Relaxed crystal structures

Zn4O3Se (I-42m), relaxed in r2SCAN:
{"group": "I-42m", "cell": {"a": 4.871, "c": 9.429}, "sites": [["Zn", "8i", 0.2153, 0.2153, 0.1406], ["O", "2a", 0, 0, 0], ["O", "4d", 0, 0.5, 0.25], ["Se", "2b", 0, 0, 0.5]]}

Cd4O3Se (I-42m), relaxed in r2SCAN:
{"group": "I-42m", "cell": {"a": 5.429, "c": 10.112}, "sites": [["Cd", "8i", 0.2166, 0.2166, 0.1417], ["O", "2a", 0, 0, 0], ["O", "4d", 0, 0.5, 0.25], ["Se", "2b", 0, 0, 0.5]]}

Cd4O3S (I-42m), relaxed in r2SCAN:
{"group": "I-42m", "cell": {"a": 5.315, "c": 10.262}, "sites": [["Cd", "8i", 0.224, 0.224, 0.1371], ["O", "2a", 0, 0, 0], ["O", "4d", 0, 0.5, 0.25], ["S", "2b", 0, 0, 0.5]]}

Zn4O3Te (I-42m), relaxed in r2SCAN:
{"group": "I-42m", "cell": {"a": 5.052, "c": 9.346}, "sites": [["Zn", "8i", 0.204, 0.204, 0.1473], ["O", "2a", 0, 0, 0], ["O", "4d", 0, 0.5, 0.25], ["Te", "2b", 0, 0, 0.5]]}
